Relaxed structures from a DFT study of H on N's site at the perfect basal screw dislocation in GaN (P63mc)

They can include metastable forms and reference structures, such as a clean host or a free molecule. Learned potentials proposed many of the starting structures, and made any amorphous part.

The defect in the dipole's cell (Ga288HN287, charge +2), relaxed in r2SCAN:
576
Lattice="16.6421 -15.5336 1.5917 16.5744 15.5336 -1.592 0 0 12.7345" pbc="T T T"
N 23.265 7.47 -0.655
Ga 10.366 8.085 -0.636
Ga 23.243 5.552 -0.51
N 12.207 7.456 -0.48
Ga 21.418 8.111 -0.497
N 21.436 10.054 -0.486
Ga 12.212 10.669 -0.501
N 21.422 4.88 -0.369
Ga 12.221 5.503 -0.417
N 17.741 7.459 -0.399
Ga 15.899 8.093 -0.398
N 15.903 10.044 -0.409
Ga 17.742 10.683 -0.397
N 15.907 4.865 -0.306
Ga 17.737 5.511 -0.309
N 17.737 12.633 -0.328
Ga 15.901 13.264 -0.312
N 12.206 2.266 -0.18
Ga 21.305 2.938 -0.156
N 17.726 2.274 -0.119
Ga 15.888 2.916 -0.136
N 15.927 -0.317 0.143
Ga 17.752 0.325 0.122
N 21.432 -0.324 0.224
Ga 12.239 0.322 0.185
N 3.861 2.277 0.202
Ga 29.782 2.925 0.196
N 17.766 -2.903 0.326
Ga 15.926 -2.266 0.303
Ga 23.232 0.317 0.326
N 25.939 2.256 0.308
N 12.245 -2.917 0.395
Ga 21.447 -2.281 0.423
N 10.429 -0.32 0.382
Ga 10.413 -2.261 0.538
Ga 23.304 -4.854 0.648
N 23.294 -2.889 0.617
Ga 7.612 2.907 0.559
N 7.614 4.857 0.607
N 10.402 -5.5 0.662
Ga 26.026 5.547 0.692
N 27.012 -5.49 0.921
Ga 6.7 -4.837 0.949
N 9.431 7.447 0.942
Ga 24.195 8.121 0.917
N 6.693 -2.888 0.969
Ga 27.02 -2.272 1.027
N 24.214 4.868 1.039
Ga 9.445 5.491 0.961
N 27.023 -0.311 1.146
N 20.501 7.469 1.111
Ga 13.137 8.086 1.119
N 13.141 10.038 1.094
Ga 20.505 10.69 1.122
N 28.851 -2.909 1.178
Ga 4.857 -2.264 1.176
N 9.394 2.253 1.245
Ga 24.166 2.929 1.165
N 13.149 4.862 1.199
Ga 20.484 5.529 1.226
N 14.978 7.455 1.194
Ga 18.656 8.102 1.188
N 18.667 10.049 1.187
Ga 14.98 10.674 1.184
Ga 6.647 0.356 1.316
N 18.66 4.872 1.293
Ga 14.982 5.504 1.271
N 14.978 12.626 1.264
Ga 18.663 13.27 1.272
N 4.84 -0.315 1.386
N 32.534 -0.317 1.43
Ga 28.843 0.314 1.372
Ga 13.134 2.915 1.403
Ga 1.153 0.327 1.467
N 14.969 2.272 1.472
N 20.434 2.27 1.451
Ga 18.612 2.924 1.468
N 15.001 -13.268 1.704
Ga 18.684 -12.61 1.742
N 18.673 -0.32 1.743
Ga 14.997 0.323 1.718
N 28.79 2.271 1.742
N 13.174 -0.32 1.793
Ga 20.489 0.327 1.769
Ga 4.798 2.929 1.834
N 18.697 -10.661 1.906
Ga 15.031 -10.021 1.919
N 15.007 -2.906 1.911
Ga 18.681 -2.272 1.914
N 13.184 -10.67 1.986
Ga 20.536 -10.02 1.994
N 15.007 -8.078 1.993
Ga 18.693 -7.439 2.006
N 18.693 -5.489 1.999
Ga 15.009 -4.852 1.997
N 20.523 -2.905 2.013
Ga 13.168 -2.267 1.96
N 24.28 -0.308 2.015
Ga 9.446 0.326 1.964
N 6.592 2.246 2.022
Ga 26.983 2.933 1.99
N 20.532 -8.071 2.091
Ga 13.174 -7.429 2.07
N 13.17 -5.49 2.082
Ga 20.532 -4.86 2.071
N 9.465 -2.9 2.172
Ga 24.24 -2.269 2.219
N 26.995 4.863 2.203
Ga 6.664 5.489 2.188
N 9.456 -8.063 2.256
Ga 24.235 -7.452 2.294
N 24.241 -5.491 2.259
Ga 9.473 -4.844 2.269
N 7.633 -5.475 2.524
Ga 26.079 -4.862 2.5
N 23.266 7.454 2.525
Ga 10.368 8.078 2.546
N 26.068 -2.902 2.574
Ga 7.641 -2.248 2.552
N 10.39 4.855 2.595
Ga 23.256 5.512 2.643
N 12.209 7.452 2.704
Ga 21.426 8.107 2.689
N 21.436 10.053 2.698
Ga 12.215 10.661 2.68
N 3.926 -2.896 2.768
Ga 29.786 -2.277 2.796
N 7.687 -0.306 2.759
Ga 26.047 0.302 2.761
N 23.183 2.245 2.82
Ga 10.379 2.911 2.835
N 21.426 4.877 2.808
Ga 12.222 5.5 2.767
N 17.741 7.46 2.788
Ga 15.899 8.091 2.787
N 15.905 10.041 2.774
Ga 17.743 10.682 2.788
N 29.783 -0.32 2.941
N 15.905 4.865 2.879
Ga 17.735 5.512 2.879
N 17.742 12.631 2.856
Ga 15.907 13.262 2.87
N 2.08 -0.314 3.033
Ga 3.906 0.343 3.025
Ga 31.616 0.317 3.039
N 12.206 2.266 3.006
Ga 21.379 2.93 2.988
N 17.713 2.273 3.078
Ga 15.882 2.916 3.054
N 17.758 -13.26 3.31
Ga 15.938 -12.617 3.319
N 15.921 -0.318 3.33
Ga 17.745 0.324 3.311
N 21.441 -0.323 3.4
Ga 12.239 0.322 3.37
N 3.863 2.277 3.385
Ga 29.756 2.915 3.354
N 15.939 -10.67 3.494
Ga 17.78 -10.023 3.505
N 17.763 -2.904 3.513
Ga 15.923 -2.267 3.489
Ga 23.245 0.334 3.474
N 25.981 2.241 3.505
N 21.463 -10.655 3.587
Ga 12.261 -10.017 3.608
N 17.769 -8.075 3.591
Ga 15.933 -7.438 3.586
N 15.93 -5.491 3.59
Ga 17.769 -4.855 3.584
N 12.245 -2.912 3.58
Ga 21.452 -2.28 3.603
N 10.429 -0.319 3.567
N 12.238 -8.077 3.663
Ga 21.463 -7.446 3.697
N 21.466 -5.49 3.677
Ga 12.245 -4.853 3.681
Ga 10.413 -2.26 3.724
Ga 7.611 2.907 3.743
Ga 10.403 -7.428 3.833
N 10.404 -5.488 3.85
Ga 23.303 -4.858 3.829
N 23.294 -2.896 3.798
N 7.614 4.857 3.791
Ga 26.046 5.509 3.846
N 23.301 -8.089 3.864
N 27.015 -5.5 4.102
Ga 6.698 -4.831 4.138
Ga 9.445 5.491 4.146
N 9.432 7.447 4.127
Ga 24.201 8.102 4.092
N 6.692 -2.884 4.156
Ga 27.026 -2.286 4.2
N 24.223 4.852 4.209
N 27.043 -0.333 4.324
Ga 24.206 2.907 4.277
N 20.504 7.463 4.295
Ga 13.139 8.082 4.302
N 13.145 10.032 4.278
Ga 20.506 10.687 4.307
N 28.857 -2.92 4.36
Ga 4.855 -2.263 4.361
N 9.393 2.253 4.429
N 13.15 4.862 4.385
Ga 20.495 5.519 4.402
N 14.98 7.453 4.38
Ga 18.661 8.099 4.373
N 18.668 10.047 4.372
Ga 14.984 10.669 4.367
N 14.987 12.62 4.446
Ga 28.859 0.304 4.55
Ga 6.646 0.356 4.501
N 18.667 4.87 4.476
Ga 14.983 5.503 4.458
Ga 18.663 13.269 4.458
N 4.838 -0.314 4.571
N 32.545 -0.32 4.61
Ga 1.159 0.328 4.649
N 20.468 2.271 4.612
Ga 13.134 2.915 4.59
Ga 18.639 2.921 4.643
N 14.969 2.272 4.662
N 15.001 -13.266 4.886
Ga 18.687 -12.61 4.925
N 18.682 -0.319 4.925
Ga 14.996 0.323 4.905
Ga 20.5 0.33 4.944
N 28.816 2.252 4.925
N 13.174 -0.32 4.979
Ga 4.796 2.928 5.019
N 18.697 -10.661 5.091
Ga 15.022 -10.027 5.1
N 15.006 -2.908 5.097
Ga 13.168 -2.267 5.146
Ga 18.685 -2.271 5.096
Ga 9.445 0.326 5.149
Ga 27.004 2.915 5.076
N 13.181 -10.677 5.166
Ga 20.537 -10.021 5.178
N 15.006 -8.081 5.176
Ga 18.693 -7.439 5.191
N 18.693 -5.489 5.184
Ga 15.008 -4.855 5.182
N 20.526 -2.905 5.195
N 24.29 -0.318 5.185
N 6.59 2.247 5.206
N 20.532 -8.071 5.275
Ga 13.172 -7.44 5.25
N 13.169 -5.497 5.266
Ga 20.533 -4.861 5.253
N 9.462 -8.084 5.435
N 24.239 -5.497 5.441
N 9.463 -2.901 5.358
Ga 24.244 -2.275 5.393
N 27.004 4.844 5.379
Ga 6.664 5.49 5.373
Ga 24.234 -7.456 5.477
Ga 9.472 -4.846 5.456
N 7.634 -5.485 5.706
Ga 26.078 -4.876 5.678
N 26.069 -2.92 5.747
Ga 7.641 -2.247 5.738
N 23.272 7.444 5.705
Ga 10.367 8.081 5.732
N 10.39 4.856 5.779
Ga 23.269 5.5 5.804
N 7.686 -0.306 5.944
Ga 26.058 0.297 5.899
N 12.209 7.455 5.889
Ga 21.432 8.099 5.871
N 21.439 10.046 5.882
Ga 12.222 10.652 5.864
N 3.925 -2.898 5.953
Ga 29.797 -2.289 5.973
N 23.201 2.238 5.999
Ga 10.378 2.912 6.019
N 21.437 4.873 5.99
Ga 12.221 5.502 5.952
N 17.744 7.456 5.972
Ga 15.902 8.089 5.972
N 15.905 10.04 5.961
Ga 17.744 10.68 5.972
N 17.74 12.631 6.042
N 29.807 -0.336 6.117
N 15.912 4.864 6.064
Ga 17.743 5.508 6.062
Ga 15.903 13.261 6.057
N 2.078 -0.314 6.221
Ga 3.904 0.342 6.211
Ga 31.632 0.314 6.218
N 12.204 2.266 6.191
Ga 15.895 2.915 6.237
Ga 21.4 2.927 6.155
N 17.735 2.273 6.259
N 17.763 -13.26 6.492
Ga 15.941 -12.618 6.493
N 15.929 -0.318 6.514
Ga 17.755 0.324 6.494
Ga 29.782 2.907 6.511
N 21.45 -0.327 6.579
Ga 12.238 0.322 6.555
Ga 23.25 0.334 6.63
N 25.999 2.231 6.635
N 3.86 2.277 6.571
N 15.937 -10.671 6.677
Ga 17.777 -10.024 6.689
N 17.766 -2.904 6.697
Ga 15.926 -2.268 6.673
N 21.463 -10.655 6.772
Ga 12.262 -10.029 6.785
N 12.24 -8.087 6.847
N 17.769 -8.076 6.776
Ga 15.931 -7.441 6.769
N 15.93 -5.493 6.775
Ga 17.769 -4.855 6.768
N 12.244 -2.919 6.764
Ga 21.454 -2.282 6.783
N 10.428 -0.321 6.751
Ga 21.463 -7.445 6.882
N 21.466 -5.489 6.862
Ga 12.243 -4.862 6.865
Ga 10.413 -2.262 6.908
Ga 7.611 2.907 6.927
Ga 10.403 -7.448 7.013
N 10.402 -5.502 7.034
Ga 23.305 -4.861 7.01
N 23.297 -2.898 6.977
N 7.614 4.857 6.975
Ga 26.057 5.477 7.019
N 23.302 -8.087 7.05
N 27.015 -5.494 7.29
Ga 6.702 -4.84 7.32
N 6.693 -2.89 7.34
Ga 9.444 5.493 7.33
N 9.432 7.449 7.311
Ga 24.207 8.088 7.272
Ga 27.041 -2.327 7.355
N 27.083 -0.375 7.443
Ga 24.244 2.914 7.424
N 24.229 4.849 7.39
N 28.871 -2.93 7.541
Ga 4.857 -2.265 7.545
N 20.508 7.457 7.479
Ga 13.138 8.085 7.489
N 13.141 10.037 7.469
Ga 20.508 10.684 7.489
N 9.393 2.253 7.613
N 13.15 4.863 7.569
Ga 14.984 5.503 7.64
Ga 20.505 5.513 7.581
N 14.979 7.454 7.563
Ga 18.664 8.096 7.555
N 18.67 10.045 7.556
Ga 14.982 10.67 7.553
N 14.977 12.623 7.633
Ga 18.663 13.269 7.641
Ga 28.894 0.28 7.715
Ga 6.646 0.355 7.685
N 18.678 4.866 7.661
N 4.838 -0.316 7.755
N 32.536 -0.32 7.805
Ga 1.154 0.326 7.838
N 14.971 2.271 7.84
N 20.503 2.265 7.796
Ga 13.136 2.915 7.772
Ga 18.655 2.917 7.827
N 15.021 -13.272 8.067
Ga 18.682 -12.612 8.112
N 18.694 -0.317 8.109
Ga 14.998 0.323 8.087
Ga 20.518 0.321 8.129
N 28.871 2.226 8.092
Ga 27.079 2.831 8.134
N 13.175 -0.321 8.162
Ga 4.796 2.928 8.203
N 18.696 -10.662 8.274
Ga 15.021 -10.03 8.284
N 15.005 -2.91 8.28
Ga 13.168 -2.269 8.328
Ga 18.688 -2.27 8.28
Ga 9.445 0.326 8.332
N 13.179 -10.687 8.352
Ga 20.535 -10.021 8.362
N 15.005 -8.084 8.361
Ga 13.168 -7.45 8.433
Ga 18.694 -7.439 8.374
N 18.696 -5.488 8.367
Ga 15.006 -4.858 8.365
Ga 20.536 -4.857 8.438
N 20.532 -2.899 8.38
N 24.292 -0.32 8.37
N 6.59 2.246 8.39
N 20.532 -8.071 8.459
N 13.168 -5.505 8.451
N 9.463 -2.906 8.541
N 9.47 -8.114 8.622
N 24.243 -5.486 8.628
Ga 9.473 -4.851 8.637
Ga 24.236 -2.292 8.574
N 26.982 4.742 8.578
Ga 6.664 5.491 8.556
Ga 24.236 -7.45 8.662
N 7.637 -5.498 8.889
Ga 26.082 -4.863 8.867
N 26.077 -2.89 8.933
Ga 7.642 -2.25 8.92
N 23.274 7.438 8.89
Ga 10.366 8.085 8.916
Ga 26.093 0.126 8.986
N 10.39 4.856 8.962
Ga 23.272 5.5 8.981
N 3.926 -2.9 9.136
N 7.686 -0.308 9.127
Ga 12.221 5.503 9.135
N 12.207 7.456 9.073
Ga 21.432 8.099 9.053
N 15.904 10.042 9.145
N 21.44 10.045 9.065
Ga 12.21 10.668 9.051
Ga 29.786 -2.287 9.165
Ga 10.379 2.912 9.202
N 15.911 4.865 9.246
N 21.448 4.861 9.178
Ga 17.742 5.508 9.241
N 17.743 7.456 9.153
Ga 15.9 8.091 9.154
Ga 17.743 10.681 9.155
N 17.737 12.631 9.224
Ga 15.902 13.263 9.24
N 29.778 -0.329 9.324
N 23.325 2.25 9.258
Ga 21.408 2.916 9.341
N 2.079 -0.315 9.405
Ga 3.905 0.342 9.394
Ga 31.613 0.315 9.412
H 26.243 1.929 9.351
N 12.206 2.266 9.372
N 17.732 2.272 9.432
Ga 15.893 2.915 9.416
N 17.756 -13.261 9.682
Ga 15.932 -12.622 9.685
N 15.93 -0.318 9.695
Ga 12.239 0.322 9.737
Ga 17.756 0.324 9.674
Ga 29.749 2.92 9.716
N 21.475 -0.31 9.767
N 3.861 2.276 9.754
N 15.937 -10.674 9.862
Ga 17.777 -10.025 9.872
N 12.243 -2.918 9.946
N 17.767 -2.903 9.879
Ga 15.926 -2.268 9.855
N 10.429 -0.32 9.933
Ga 23.296 0.323 9.863
N 21.463 -10.654 9.955
Ga 12.253 -10.052 9.971
N 12.23 -8.108 10.033
N 17.769 -8.076 9.958
Ga 15.933 -7.44 9.95
N 15.931 -5.493 9.957
N 21.469 -5.487 10.045
Ga 12.242 -4.86 10.045
Ga 17.77 -4.854 9.95
Ga 21.459 -2.273 9.97
Ga 21.464 -7.443 10.065
Ga 10.412 -2.261 10.09
Ga 7.611 2.907 10.11
N 23.302 -8.085 10.233
Ga 10.4 -7.45 10.194
N 10.403 -5.507 10.217
Ga 23.306 -4.855 10.2
N 23.302 -2.888 10.169
N 7.614 4.858 10.158
Ga 26.055 5.469 10.201
N 27.011 -5.489 10.475
Ga 6.704 -4.843 10.501
N 6.694 -2.893 10.522
Ga 9.444 5.493 10.513
N 9.431 7.45 10.494
Ga 24.205 8.093 10.456
Ga 27.015 -2.277 10.574
N 24.213 4.863 10.614
N 13.138 10.043 10.647
N 28.843 -2.904 10.731
Ga 4.858 -2.265 10.727
N 26.992 -0.275 10.672
N 14.977 7.456 10.745
N 20.505 7.46 10.659
Ga 13.136 8.089 10.671
Ga 18.66 8.098 10.737
N 18.668 10.046 10.739
Ga 14.978 10.676 10.735
Ga 20.506 10.688 10.67
N 9.394 2.253 10.796
N 13.15 4.863 10.751
N 18.67 4.869 10.841
Ga 14.983 5.505 10.821
Ga 20.497 5.517 10.764
N 14.972 12.63 10.815
Ga 18.662 13.27 10.823
N 4.84 -0.316 10.938
Ga 28.831 0.31 10.912
Ga 6.647 0.356 10.867
Ga 23.848 3.026 10.88
N 32.535 -0.319 10.986
Ga 1.153 0.328 11.02
N 14.971 2.272 11.02
N 20.481 2.275 10.974
Ga 13.136 2.915 10.954
Ga 18.638 2.921 11.002
N 14.991 -13.268 11.265
Ga 18.684 -12.611 11.295
N 13.175 -0.321 11.344
N 18.691 -0.315 11.29
Ga 14.998 0.323 11.268
Ga 20.513 0.33 11.309
N 28.761 2.273 11.293
Ga 4.797 2.929 11.386
N 13.179 -10.678 11.54
N 18.697 -10.661 11.458
Ga 15.026 -10.027 11.464
Ga 20.536 -10.02 11.545
N 15.005 -8.082 11.542
Ga 15.008 -4.855 11.546
N 15.006 -2.908 11.462
Ga 13.168 -2.268 11.511
Ga 18.687 -2.269 11.462
Ga 9.445 0.326 11.515
N 20.532 -8.07 11.642
Ga 13.172 -7.439 11.607
Ga 18.694 -7.439 11.557
N 13.169 -5.498 11.628
N 18.695 -5.488 11.55
Ga 20.535 -4.857 11.62
N 20.53 -2.9 11.56
N 24.271 -0.289 11.586
N 6.591 2.246 11.573
N 9.464 -2.904 11.723
Ga 6.664 5.491 11.739
N 9.464 -8.122 11.799
Ga 24.236 -7.449 11.846
N 24.242 -5.486 11.812
Ga 9.473 -4.847 11.819
Ga 24.237 -2.262 11.773
Ga 27.125 3.054 11.817
N 27.009 4.92 11.786
N 7.638 -5.495 12.072
Ga 26.078 -4.856 12.053
N 26.067 -2.887 12.126
Ga 7.642 -2.248 12.102
N 10.39 4.856 12.145
N 3.925 -2.898 12.318
Ga 29.78 -2.271 12.349
N 7.687 -0.307 12.309
Ga 26.03 0.308 12.311
Ga 10.379 2.912 12.385
N 29.766 -0.309 12.491
N 23.11 2.252 12.472
N 2.078 -0.314 12.587
Ga 3.905 0.342 12.577
Ga 31.609 0.313 12.589
N 17.756 -13.26 12.863
Ga 15.934 -12.616 12.864
N 15.936 -10.669 13.044
N 21.463 -10.654 13.138
Ga 17.778 -10.023 13.055
N 17.768 -8.075 13.141
Ga 15.932 -7.438 13.134
N 15.93 -5.491 13.14
Ga 17.769 -4.854 13.133
Ga 12.295 -9.988 13.154
N 12.244 -8.064 13.215
Ga 21.464 -7.443 13.248
N 21.467 -5.487 13.228
Ga 12.244 -4.859 13.228
N 23.301 -8.086 13.416
Ga 10.399 -7.442 13.375
